Relaxed point defects in AgMg2InSe4 (Cm)

Each is one defect in a periodic cell, named by the atoms that it adds and removes. Nearby atoms may have rearranged, and its site needn't be the most stable one. Unless it was free, the lattice is the bulk crystal's, which may come from another functional.

Ag in place of one Se atom (Ag7In6Mg12Se23, charge -1), loosely relaxed in r2SCAN+rVV10:
48
Lattice="4.3522 -6.3566 6.5498 4.3522 6.3566 6.5498 -11.0915 -6.3566 6.4917" pbc="T T T"
Mg 0.54 -0.021 3.045
In -2.186 -2.331 3.389
Se 0.335 -2.102 4.545
Se -7.348 -4.237 4.55
Se 0.398 2.04 4.571
Se -3.943 -2.301 5.278
Ag 2.064 0.06 5.761
Ag -3.303 -4.404 6.812
Mg 0.172 -6.35 7.16
Mg -7.672 -4.188 7.156
Mg 0.048 -2.015 7.154
Mg 0.048 2.042 7.179
Se -8.873 -6.36 7.7
Se -0.956 -4.222 7.935
Se -1.259 0.01 7.877
Se 2.488 -1.916 8.087
Se 2.476 2.006 8.169
Se -5.421 -4.331 8.485
Se 2.435 -6.362 8.582
In 2.419 0.006 9.847
In 2.187 -3.971 9.932
In -5.37 -2.158 9.931
Mg 6.097 -2.192 10.323
Mg 6.086 2.159 10.331
Mg -1.687 -8.449 10.39
In -5.688 -6.361 10.407
Mg -1.675 -4.263 10.391
Mg -1.661 0.001 10.365
Se -2.97 -6.354 11.123
Se -2.99 -2.122 11.099
Se 4.799 -0.017 11.104
Se 0.581 -0.01 11.608
Se -7.22 -10.36 11.704
Se -7.216 -2.352 11.707
Se 0.404 -4.113 11.838
Ag -6.701 -7.765 12.622
Ag -6.654 -4.916 12.654
Ag 0.925 -6.385 12.906
Ag 8.587 0.002 12.929
Ag 1.043 -2.004 13.324
Mg -3.28 -6.359 13.696
Mg -3.307 -2.167 13.705
Se -4.611 -8.443 14.302
Se -4.594 -4.268 14.315
Se 3.381 -2.112 14.486
Se -1.001 -6.361 14.969
Se -1.057 -2.03 15.03
In -1.023 -4.202 16.475

Ag in place of one Se atom (Ag7In6Mg12Se23, charge -3), loosely relaxed in r2SCAN+rVV10:
48
Lattice="4.3522 -6.3566 6.5498 4.3522 6.3566 6.5498 -11.0915 -6.3566 6.4917" pbc="T T T"
Mg 0.507 -0.038 3.056
In -2.223 -2.309 3.384
Se 0.291 -2.114 4.547
Se -7.355 -4.222 4.557
Se 0.39 2.015 4.586
Se -3.889 -2.244 5.329
Ag 2.108 0.067 5.753
Ag -3.265 -4.389 6.808
Mg -7.697 -4.26 7.107
Mg 0.177 -6.351 7.158
Mg 0.05 -2.008 7.158
Mg 0.053 2.033 7.193
Se -9.034 -6.363 7.646
Se -0.935 -4.221 7.985
Se -1.225 0.007 7.955
Se 2.497 -1.889 8.057
Se 2.485 2.031 8.175
Se -5.449 -7.936 8.31
Se -5.456 -4.767 8.307
Se 2.427 -6.368 8.577
In -5.433 -2.415 9.621
In 2.424 0.015 9.823
In 2.186 -3.97 9.916
Mg 6.137 -2.219 10.342
Mg 6.121 2.171 10.35
Mg -1.667 -8.497 10.481
In -5.643 -6.349 10.474
Mg -1.634 -4.215 10.487
Mg -1.697 -0.001 10.467
Se -2.991 -2.143 11.107
Se 4.811 -0.025 11.098
Se -2.916 -6.351 11.171
Se 0.642 -0.019 11.607
Se -7.24 -10.286 11.692
Se -7.229 -2.42 11.7
Se 0.481 -4.175 11.881
Ag -6.665 -7.775 12.622
Ag -6.621 -4.89 12.671
Ag 0.769 -6.384 13.25
Ag 1.065 -2.034 13.343
Mg -3.326 -2.098 13.657
Mg -3.192 -6.363 13.771
Se -4.583 -8.463 14.316
Se -4.56 -4.253 14.331
Se 3.4 -2.115 14.538
Se -1.079 -6.368 15.184
In -1.091 -3.946 16.15
Ag -2.524 -6.348 19.19

Ag in place of one Mg atom (Ag7In6Mg11Se24, charge -1), relaxed in r2SCAN+rVV10:
48
Lattice="4.3522 -6.3566 6.5498 4.3522 6.3566 6.5498 -11.0915 -6.3566 6.4917" pbc="T T T"
In -2.058 -2.128 3.39
Ag 1.631 -0.006 3.764
Se -7.42 -4.226 4.492
Se 0.26 -2.162 4.562
Se -3.959 -2.121 5.088
Ag -3.349 -4.233 6.519
Ag -3.347 0 6.511
Mg 0.043 -6.353 7.133
Mg -7.683 -4.26 7.107
Mg 0.007 -2.118 7.118
Mg 0.007 2.124 7.115
Se -8.832 -6.357 7.731
Se -1.134 -4.246 7.848
Se -1.141 0.003 7.859
Se -5.365 -4.246 8.343
Se 2.331 -2.119 8.34
Se 2.333 2.122 8.334
Se 2.343 -6.356 8.361
In -5.472 -6.356 9.948
In 2.295 -4.23 9.943
In -5.471 -2.126 9.903
In 2.276 0.005 9.899
Mg -1.759 -8.469 10.283
Mg -1.76 -4.243 10.282
Mg 5.943 -2.148 10.326
Mg -1.767 0 10.296
Mg 5.945 2.152 10.324
Se -3.07 -2.13 11.041
Se -3.049 -6.357 11.064
Se 4.615 -4.196 11.109
Se 4.654 0.002 11.073
Se -7.33 -10.573 11.617
Se 0.393 -4.237 11.638
Se -7.332 -2.125 11.622
Se 0.412 0.001 11.631
Se -7.268 -6.356 11.693
Ag -6.705 0.012 13.018
Ag -6.666 -8.473 13.068
Ag -6.664 -4.231 13.053
Ag 1.006 -2.122 13.065
Mg -3.341 -6.356 13.658
Mg -3.33 -2.097 13.656
Se -4.452 -8.485 14.394
Se -4.455 -4.229 14.389
Se 3.219 -2.105 14.398
Se -1.021 -6.355 14.887
Se -1.012 -2.108 14.889
In -1.114 -4.228 16.451

Ag in place of one In atom (Ag7In5Mg12Se24, charge -2), relaxed in r2SCAN+rVV10:
48
Lattice="4.3522 -6.3566 6.5498 4.3522 6.3566 6.5498 -11.0915 -6.3566 6.4917" pbc="T T T"
In -2.1 -2.127 3.36
Mg 1.647 -0.001 3.769
Se -7.419 -4.24 4.512
Se 0.282 -2.125 4.52
Se 0.281 2.123 4.521
Se -3.923 -2.133 5.103
Ag -3.366 -0.001 6.541
Ag -3.382 -4.225 6.611
Mg 0.01 -6.359 7.146
Mg -7.644 -4.232 7.143
Mg 0.053 -2.108 7.124
Mg 0.052 2.107 7.125
Se -8.867 -6.36 7.796
Se -1.104 -4.222 7.874
Se -1.123 -0.001 7.867
Se 2.341 -6.356 8.339
Se -5.391 -4.25 8.338
Se 2.372 -2.121 8.337
Se 2.372 2.124 8.337
In -5.445 -2.179 9.828
In 2.252 -4.227 9.908
In 2.258 0.003 9.9
Ag -5.502 -6.376 10.022
Mg -1.78 -8.425 10.339
Mg -1.782 -4.295 10.337
Mg 5.975 -2.126 10.31
Mg -1.756 -0.004 10.327
Mg 5.976 2.123 10.312
Se -3.022 -6.361 11.099
Se -3.068 -2.123 11.061
Se 4.645 -0.002 11.09
Se -7.306 -10.613 11.584
Se 0.429 -4.23 11.649
Se -7.307 -2.105 11.584
Se -7.469 -6.361 11.713
Se 0.437 0.002 11.662
Ag -6.683 -8.457 12.959
Ag -6.686 -4.261 12.954
Ag -6.703 -0.003 13.014
Ag 0.973 -2.131 13.145
Mg -3.332 -6.358 13.612
Mg -3.297 -2.133 13.691
Se -4.515 -8.476 14.366
Se -4.521 -4.244 14.366
Se 3.244 -2.137 14.423
Se -1.036 -6.359 14.888
Se -1.038 -2.122 14.876
In -1.093 -4.182 16.378

Ag in place of one In atom (Ag7In5Mg12Se24, charge -1, atomic moments summing to 0.7 μB), relaxed in r2SCAN+rVV10:
48
Lattice="4.3522 -6.3566 6.5498 4.3522 6.3566 6.5498 -11.0915 -6.3566 6.4917" pbc="T T T"
In -2.093 -2.124 3.361
Mg 1.604 -0.003 3.749
Se -7.403 -4.24 4.519
Se 0.289 -2.127 4.531
Se 0.289 2.123 4.531
Se -3.914 -2.131 5.106
Ag -3.368 -0.003 6.536
Ag -3.393 -4.227 6.601
Mg -7.65 -4.235 7.136
Mg 0.029 -2.113 7.137
Mg 0.027 2.113 7.137
Mg -0.004 -6.358 7.154
Se -8.889 -6.358 7.786
Se -1.118 -4.225 7.878
Se -1.13 -0.001 7.867
Se 2.34 -6.356 8.337
Se -5.392 -4.255 8.34
Se 2.362 -2.119 8.339
Se 2.361 2.119 8.338
In -5.402 -2.18 9.831
In 2.257 -4.232 9.912
In 2.268 0.002 9.91
Ag -5.517 -6.369 9.989
Mg -1.775 -8.418 10.337
Mg -1.775 -4.3 10.338
Mg 5.959 -2.125 10.311
Mg -1.742 -0.004 10.323
Mg 5.958 2.121 10.312
Se -3.036 -6.359 11.092
Se -3.053 -2.124 11.069
Se 4.657 -0.003 11.096
Se -7.29 -10.58 11.591
Se -7.291 -2.141 11.594
Se -7.439 -6.363 11.687
Se 0.437 -4.231 11.658
Se 0.446 0.001 11.664
Ag -6.681 -8.452 12.964
Ag -6.682 -4.275 12.962
Ag 0.959 -2.128 13.142
Mg -3.317 -6.356 13.602
Mg -3.299 -2.125 13.685
Se -4.514 -8.469 14.367
Se -4.518 -4.244 14.368
Se 3.231 -2.132 14.426
Se -1.033 -6.36 14.899
Se -1.04 -2.115 14.884
In -1.048 -4.185 16.381
Ag -2.372 -6.36 19.531

Mg in place of one Se atom (Ag6In6Mg13Se23, charge +2), loosely relaxed in r2SCAN+rVV10:
48
Lattice="4.3522 -6.3566 6.5498 4.3522 6.3566 6.5498 -11.0915 -6.3566 6.4917" pbc="T T T"
Mg 0.522 -0.001 3.105
In -2.244 -2.234 3.421
Se 0.228 -2.164 4.447
Se -7.402 -4.2 4.532
Se -4.013 -2.219 5.203
Ag -3.247 -0.021 6.368
Ag -3.412 -4.34 6.723
Ag 4.291 -2.553 6.734
Ag 4.384 2.823 6.93
Mg -0.078 -2.094 7.045
Mg -0.066 2.119 7.035
Mg 0.031 -6.359 7.096
Mg -7.735 -4.175 7.083
Se -8.83 -6.347 7.823
Se -1.079 -4.246 7.851
Se -1.129 0.017 7.854
Se 2.252 -2.058 8.295
Se 2.267 2.076 8.292
Se -5.512 -4.339 8.405
Se 2.397 -6.371 8.459
In 2.103 -4.129 9.944
In -5.36 -2.191 9.855
In 2.163 0.009 9.959
In -5.88 -6.378 10.207
Mg 5.835 -2.08 10.221
Mg -1.773 -8.423 10.288
Mg -1.765 -4.273 10.283
Mg -1.788 0.011 10.295
Mg 5.927 2.092 10.311
Se -3.104 -6.342 11.01
Se 4.56 -4.189 10.981
Se 4.589 0.01 11.038
Se -3.052 -2.146 11.075
Se -7.387 -2.181 11.427
Se -7.331 -10.739 11.572
Se 0.347 -4.177 11.743
Se 0.351 -0.012 11.697
Mg -5.969 -6.24 13.025
Ag -6.678 -0.214 12.98
Ag 0.945 -2.062 13.244
Mg -2.849 -6.352 13.529
Mg -3.338 -2.135 13.64
Se -4.527 -8.249 14.249
Se -4.467 -4.4 14.318
Se 3.264 -2.103 14.407
Se -0.784 -6.359 14.95
Se -1.131 -2.057 14.988
In -1.033 -4.2 16.46

Mg in place of one Se atom (Ag6In6Mg13Se23, charge -2), loosely relaxed in r2SCAN+rVV10:
48
Lattice="4.3522 -6.3566 6.5498 4.3522 6.3566 6.5498 -11.0915 -6.3566 6.4917" pbc="T T T"
In -2.252 -1.737 3.327
Mg 1.809 -0.017 3.826
Se 0.293 -2.04 4.506
Se 0.484 2.098 4.527
Se -7.371 -4.297 4.574
Se -3.91 -2.315 5.332
Se 2.925 4.826 6.113
Ag -3.174 -4.33 6.759
Ag 4.028 -5.664 7.105
Mg 0.04 -2.154 7.053
Mg 0.11 2.085 7.069
Mg -7.614 -4.296 7.213
Mg 1.268 -6.636 7.624
Se -8.916 -6.393 7.782
Se -0.746 -4.552 7.819
Se -1.112 -0.024 7.885
Se 2.326 -2.052 8.213
Se -5.281 -4.385 8.317
Se 2.356 2.185 8.295
In 2.779 -4.569 9.296
In 2.166 0.058 9.61
In -5.254 -6.402 9.885
Mg -1.434 -4.337 10.347
Mg -1.756 -0.093 10.332
Mg 5.93 2.222 10.295
Mg -1.62 -8.564 10.44
In -5.681 -2.34 10.42
Mg 5.99 -2.021 10.544
Se 4.496 0.088 10.978
Se -2.887 -6.407 11.119
Se -2.781 -2.278 11.099
Se 0.912 -4.417 11.266
Se -7.278 -10.331 11.539
Se -7.079 -6.16 11.642
Se 0.543 -0.132 11.653
Ag -6.727 -3.77 12.839
Mg 2.78 -0.153 12.877
Ag 1.069 -2.538 13.02
Ag 0.932 -6.326 13.057
Ag -6.574 -8.279 13.162
Mg -3.253 -2.136 13.634
Mg -3.218 -6.347 13.76
Se -4.532 -4.229 14.314
Se 3.334 -2.073 14.443
Se -4.375 -8.482 14.562
Se -0.905 -2.167 14.86
Se -0.952 -6.417 14.993
In -1.044 -4.305 16.421

Mg in place of one Se atom (Ag6In6Mg13Se23, charge -1, atomic moments summing to 0.6 μB), loosely relaxed in r2SCAN+rVV10:
48
Lattice="4.3522 -6.3566 6.5498 4.3522 6.3566 6.5498 -11.0915 -6.3566 6.4917" pbc="T T T"
In -2.017 -1.928 3.192
Mg 1.842 0.009 3.8
Se 0.37 -2.055 4.494
Se 0.433 2.076 4.484
Se -7.336 -4.259 4.576
Se -3.767 -2.2 5.133
Se 2.891 4.752 6.126
Ag -3.204 -4.166 6.698
Mg 0.1 2.103 7.033
Mg 0.058 -2.162 7.059
Ag 3.958 -5.751 7.177
Mg -7.618 -4.286 7.211
Mg 1.157 -6.642 7.453
Se -8.95 -6.374 7.766
Se -0.79 -4.514 7.837
Se -1.062 -0.02 7.882
Se 2.365 -2.17 8.238
Se 2.393 2.099 8.245
Se -5.266 -4.376 8.288
In 2.609 -4.658 9.44
In 2.154 -0.023 9.623
In -5.225 -6.388 9.881
Mg -1.793 -0.08 10.309
Mg 5.988 2.173 10.315
Mg -1.599 -8.529 10.404
Mg -1.478 -4.305 10.369
In -5.679 -2.362 10.398
Mg 5.955 -2.033 10.527
Se 4.482 0.088 11.039
Se -2.876 -6.401 11.13
Se -2.81 -2.248 11.109
Se 0.833 -4.374 11.389
Se -7.267 -10.385 11.625
Se -7.065 -6.158 11.629
Se 0.508 -0.067 11.64
Ag -6.645 -3.774 12.799
Mg 2.695 -0.074 12.902
Ag -6.547 -8.254 13.146
Ag 0.937 -6.343 13.143
Ag 1.004 -2.413 13.067
Mg -3.276 -2.124 13.642
Mg -3.201 -6.346 13.773
Se -4.515 -4.234 14.337
Se 3.383 -2.023 14.419
Se -4.368 -8.472 14.569
Se -0.942 -2.18 14.906
Se -0.946 -6.431 15.043
In -1.029 -4.316 16.482

Mg in place of one Ag atom (Ag5In6Mg13Se24, charge +1), relaxed in r2SCAN+rVV10:
48
Lattice="4.3522 -6.3566 6.5498 4.3522 6.3566 6.5498 -11.0915 -6.3566 6.4917" pbc="T T T"
In -2.064 -2.165 3.385
Mg 1.609 0.001 3.768
Se -7.414 -4.239 4.518
Se 0.319 -2.121 4.532
Se 0.316 2.12 4.533
Se -3.934 -2.108 5.086
Ag -3.344 -4.223 6.517
Ag -3.318 -0.002 6.516
Mg 4.236 -6.353 6.569
Mg -0.029 -6.357 7.126
Mg -7.697 -4.23 7.108
Mg 0.02 -2.117 7.138
Mg 0.021 2.117 7.139
Se -8.989 -6.354 7.741
Se -1.134 -4.229 7.852
Se -1.118 0 7.855
Se 2.325 -6.355 8.348
Se -5.391 -4.25 8.337
Se 2.35 -2.109 8.344
Se 2.354 2.11 8.339
In -5.408 -6.357 9.932
In 2.283 -4.19 9.938
In -5.416 -2.115 9.869
In 2.247 0.003 9.925
Mg -1.747 -8.476 10.288
Mg -1.752 -4.233 10.288
Mg 5.952 -2.101 10.342
Mg -1.743 0.001 10.289
Mg 5.96 2.104 10.341
Se -3.045 -6.356 11.079
Se -3.066 -2.113 11.067
Se 4.64 0.003 11.092
Se -7.315 -6.361 11.605
Se 0.413 -4.252 11.639
Se -7.282 -2.074 11.649
Se -7.276 -10.631 11.65
Se 0.403 0.001 11.665
Ag -6.694 -4.249 13.046
Ag -6.691 -8.461 13.07
Ag 1.009 -2.133 13.062
Mg -3.347 -6.352 13.669
Mg -3.347 -2.124 13.658
Se -4.482 -8.477 14.404
Se -4.491 -4.231 14.399
Se 3.217 -2.128 14.4
Se -1.013 -6.353 14.863
Se -1.038 -2.105 14.882
In -1.058 -4.234 16.419

In in place of one Se atom (Ag6In7Mg12Se23, charge +1), relaxed in r2SCAN+rVV10:
48
Lattice="4.3522 -6.3566 6.5498 4.3522 6.3566 6.5498 -11.0915 -6.3566 6.4917" pbc="T T T"
Mg 0.555 -0.011 3.043
In -2.199 -2.217 3.407
Se -7.363 -4.243 4.516
Se 0.286 -2.13 4.472
Se 0.293 2.11 4.472
Se -3.974 -2.221 5.182
In 3.14 0.008 5.703
Ag -3.261 -4.316 6.66
Ag 4.443 2.457 6.723
Mg 0.109 -6.358 7.09
Mg -7.585 -4.207 7.11
Mg 0.011 -2.067 7.082
Mg -0.004 2.067 7.082
Se -8.75 -6.357 7.815
Se -1.176 -0.003 7.836
Se -0.974 -4.241 7.869
Se 2.359 -2.074 8.295
Se 2.333 2.077 8.314
Se 2.468 -6.361 8.44
Se -5.331 -4.294 8.38
In -5.336 -2.153 9.834
In 2.164 -4.138 9.947
In 2.297 -0.006 9.946
In -5.651 -6.361 10.21
Mg -1.745 -8.458 10.292
Mg -1.737 -4.261 10.289
Mg 5.96 -2.134 10.256
Mg -1.705 -0.003 10.304
Mg 5.966 2.122 10.263
Se -3.013 -6.357 11.03
Se -3.009 -2.123 11.065
Se 4.705 -0.006 11.052
Se -7.284 -10.601 11.537
Se -7.289 -2.146 11.526
Se 0.389 -4.16 11.723
Se 0.463 -0.011 11.669
Ag 1.01 -6.368 12.945
Ag -6.595 -0.025 12.918
Ag -6.63 -8.805 13.174
Ag 1.087 -2.068 13.203
Mg -3.178 -6.352 13.573
Mg -3.229 -2.148 13.662
Se -4.426 -8.422 14.331
Se -4.427 -4.285 14.336
Se 3.371 -2.114 14.422
Se -0.941 -6.36 14.877
Se -0.975 -2.073 14.934
In -0.986 -4.214 16.387

In in place of one Se atom (Ag6In7Mg12Se23, charge +3), relaxed in r2SCAN+rVV10:
48
Lattice="4.3522 -6.3566 6.5498 4.3522 6.3566 6.5498 -11.0915 -6.3566 6.4917" pbc="T T T"
Mg 0.526 -0.013 3.17
In -2.211 -2.227 3.454
Se -7.405 -4.219 4.542
Se 0.24 -2.18 4.494
Se -4.002 -1.993 5.209
Ag -3.345 -4.129 6.505
Ag 4.244 -2.587 6.877
Ag 4.292 2.615 6.887
Mg 0.073 -6.391 7.13
Mg -7.771 -4.206 7.086
Mg -0.1 -2.149 7.079
Mg -0.081 2.071 7.092
Se -1.125 -4.305 7.83
Se -8.777 -6.36 7.93
Se -1.126 -0.037 7.912
Se -5.427 -4.206 8.287
Se 2.193 -2.089 8.379
Se 2.223 2.063 8.37
Se 2.425 -6.368 8.481
In -5.358 -6.372 9.687
In -5.397 -2.121 9.913
In 2.115 -4.169 10.007
In 2.203 -0.011 10.019
Mg -1.793 -4.213 10.241
Mg -1.739 -8.494 10.285
Mg 5.858 -2.111 10.281
Mg -1.775 -0.008 10.341
Mg 5.905 2.071 10.318
Se -3.066 -6.358 11.019
Se 4.563 -4.212 11.049
Se -3.081 -2.138 11.093
Se 4.617 -0.017 11.081
Se -7.369 -2.125 11.541
Se -7.329 -10.665 11.589
Se 0.278 -4.132 11.734
Se 0.361 0.052 11.74
In -6.359 -6.344 12.558
Ag 1.132 -6.177 13.031
Ag -6.596 -0.08 13.005
Ag 1.039 -2.035 13.136
Mg -3.04 -6.359 13.621
Mg -3.42 -2.16 13.642
Se -4.529 -8.335 14.305
Se -4.511 -4.384 14.333
Se 3.266 -2.128 14.414
Se -1.079 -2.184 14.847
Se -0.87 -6.367 14.917
In -1.031 -4.264 16.483

In in place of one Se atom (Ag6In7Mg12Se23, charge -1), loosely relaxed in r2SCAN+rVV10:
48
Lattice="4.3522 -6.3566 6.5498 4.3522 6.3566 6.5498 -11.0915 -6.3566 6.4917" pbc="T T T"
Mg 0.64 -0.016 3.168
In -2.355 -2.33 3.277
Se 0.099 -2.257 4.446
Se -7.342 -4.259 4.557
In 2.743 -0.021 5.123
Se -4.009 -2.241 5.233
Ag -3.304 -4.384 6.661
Mg 0.029 -2.065 7.035
Mg 0.027 2.06 7.034
Mg 0.131 -6.36 7.12
Mg -7.576 -4.288 7.181
Se -8.984 -6.351 7.586
Se -1.186 -0.002 7.809
Se -0.999 -4.233 7.896
Se 2.46 -2.039 8.095
Se 2.449 2.033 8.101
Se 2.424 -6.364 8.492
Se -5.31 -4.324 8.484
In 2.023 -4.044 9.812
In 2.429 -0.004 9.753
In -5.391 -2.168 9.947
Mg -1.75 -8.471 10.341
Mg -1.744 -4.245 10.337
Mg -1.683 -0.005 10.286
In -5.622 -6.365 10.397
Mg 6.095 -2.185 10.393
Mg 6.092 2.184 10.394
Se 4.475 -4.12 10.993
Se -2.959 -6.355 11.128
Se -2.991 -2.105 11.109
Se 4.792 -0.003 11.065
Se 0.582 -0.013 11.512
Se -7.197 -10.255 11.754
Se 0.364 -4.135 11.76
Se -7.201 -2.456 11.759
Ag 0.971 -6.363 12.938
Ag -6.39 -7.772 12.991
Ag -6.408 -4.97 13.014
Ag 1.054 -2.002 13.205
Mg -3.191 -6.35 13.707
Mg -3.228 -2.062 13.733
Se -4.335 -8.492 14.447
Se -4.349 -4.213 14.444
Se 3.354 -2.129 14.451
Se -0.928 -6.355 15.009
Se -0.953 -2.043 15.023
In -1.034 -4.19 16.495
Ag -2.567 -6.355 19.292

In in place of one Se atom (Ag6In7Mg12Se23, charge -3), loosely relaxed in r2SCAN+rVV10:
48
Lattice="4.3522 -6.3566 6.5498 4.3522 6.3566 6.5498 -11.0915 -6.3566 6.4917" pbc="T T T"
In -2.391 -2.349 3.231
Mg 0.555 -0.021 3.19
Se 0.082 -2.274 4.468
Se -7.344 -4.252 4.572
In 2.7 -0.02 5.14
Se -3.928 -2.195 5.299
Ag -3.29 -4.348 6.715
Mg 0.125 -6.362 7.129
Mg -7.642 -4.358 7.131
Mg 0.045 -2.069 7.053
Mg 0.04 2.059 7.054
Se -9.146 -6.354 7.588
Se -1.134 -0.006 7.891
Se -0.981 -4.231 7.971
Se 2.5 -2.002 8.046
Se 2.49 1.988 8.048
Se -5.386 -7.956 8.34
Se -5.389 -4.777 8.332
Se 2.404 -6.366 8.499
In -5.446 -2.413 9.619
In 2.447 -0.006 9.726
In 1.989 -4.029 9.77
Mg 6.123 -2.21 10.396
Mg -1.681 -0.004 10.395
Mg 6.123 2.204 10.395
Mg -1.695 -8.526 10.462
In -5.548 -6.359 10.499
Mg -1.687 -4.187 10.462
Se 4.456 -4.11 11.016
Se -2.989 -2.11 11.124
Se 4.814 -0.006 11.069
Se -2.882 -6.355 11.183
Se 0.668 -0.004 11.525
Se -7.21 -10.212 11.726
Se -7.217 -2.51 11.731
Se 0.447 -4.17 11.829
Ag -6.365 -7.797 12.902
Ag -6.382 -4.917 12.898
Ag 0.879 -6.356 13.225
Ag 1.057 -2.015 13.26
Mg -3.289 -1.996 13.682
Mg -3.063 -6.348 13.79
Se -4.333 -8.491 14.427
Se -4.349 -4.214 14.423
Se 3.366 -2.135 14.522
Se -0.95 -6.355 15.191
In -1.086 -3.95 16.177
Ag -2.613 -6.361 19.112

In in place of one Se atom (Ag6In7Mg12Se23, charge +2, atomic moments summing to 0.6 μB), loosely relaxed in r2SCAN+rVV10:
48
Lattice="4.3522 -6.3566 6.5498 4.3522 6.3566 6.5498 -11.0915 -6.3566 6.4917" pbc="T T T"
Mg 0.544 -0.016 3.128
In -2.229 -2.21 3.467
Se -7.402 -4.236 4.521
Se 0.244 -2.164 4.498
Se -4.027 -2.049 5.204
Ag -3.297 -4.162 6.55
Ag 4.341 -2.628 6.865
Ag 4.361 2.659 6.885
Mg 0.076 -6.389 7.116
Mg -7.681 -4.208 7.093
Mg -0.058 -2.137 7.092
Mg -0.059 2.075 7.096
Se -8.761 -6.36 7.891
Se -1.07 -4.292 7.858
Se -1.133 -0.032 7.882
Se -5.375 -4.235 8.308
Se 2.244 -2.114 8.38
Se 2.249 2.094 8.376
Se 2.435 -6.368 8.476
In -5.543 -6.361 9.886
In -5.386 -2.135 9.868
In 2.114 -4.178 10.016
In 2.231 -0.011 9.993
Mg -1.778 -8.465 10.287
Mg -1.797 -4.253 10.271
Mg 5.89 -2.131 10.279
Mg -1.75 -0.008 10.322
Mg 5.919 2.093 10.305
Se -3.081 -6.36 11.021
Se 4.583 -4.23 11.05
Se -3.064 -2.129 11.071
Se 4.643 -0.018 11.072
Se -7.342 -2.113 11.536
Se -7.319 -10.654 11.57
Se 0.299 -4.142 11.743
Se 0.394 0.058 11.71
In -6.934 -6.338 12.546
Ag 1.074 -6.237 13.043
Ag -6.593 -0.052 12.987
Ag 1.051 -2.021 13.14
Mg -3.157 -6.357 13.585
Mg -3.33 -2.156 13.647
Se -4.484 -8.4 14.34
Se -4.478 -4.318 14.358
Se 3.288 -2.126 14.419
Se -0.948 -6.361 14.89
Se -1.031 -2.138 14.872
In -1.028 -4.238 16.433

In in place of one Ag atom (Ag5In7Mg12Se24, charge +2), relaxed in r2SCAN+rVV10:
48
Lattice="4.3522 -6.3566 6.5498 4.3522 6.3566 6.5498 -11.0915 -6.3566 6.4917" pbc="T T T"
In -2.061 -2.225 3.413
Mg 1.575 0.001 3.806
Se -7.401 -4.242 4.517
Se 0.318 -2.126 4.542
Se 0.317 2.127 4.543
Se -3.934 -2.093 5.091
Ag -3.345 -4.21 6.508
Ag -3.288 -0.007 6.526
In 4.189 -6.351 6.555
Mg -0.104 -6.356 7.107
Mg -7.684 -4.196 7.088
Mg 0.011 -2.12 7.148
Mg 0.013 2.121 7.149
Se -8.983 -6.356 7.752
Se -1.146 -4.221 7.858
Se -1.101 0.001 7.864
Se -5.394 -4.25 8.326
Se 2.353 -2.098 8.331
Se 2.357 2.1 8.327
Se 2.271 -6.355 8.374
In -5.364 -2.11 9.835
In -5.371 -6.356 9.926
In 2.226 0.003 9.918
In 2.289 -4.13 9.965
Mg -1.74 -8.472 10.289
Mg -1.741 -4.236 10.291
Mg 5.903 -2.089 10.332
Mg -1.719 0.001 10.291
Mg 5.909 2.092 10.333
Se -3.032 -6.355 11.084
Se -3.051 -2.11 11.067
Se 4.625 0.002 11.096
Se -7.268 -10.564 11.634
Se -7.312 -6.357 11.561
Se 0.418 -4.273 11.645
Se -7.271 -2.138 11.633
Se 0.411 0 11.681
Ag -6.68 -8.378 13.098
Ag -6.68 -4.323 13.081
Ag 1.009 -2.149 13.051
Mg -3.332 -2.16 13.639
Mg -3.351 -6.354 13.664
Se -4.475 -8.475 14.421
Se -4.481 -4.236 14.418
Se 3.204 -2.134 14.406
Se -1.01 -6.354 14.843
Se -1.04 -2.103 14.873
In -1.008 -4.24 16.384
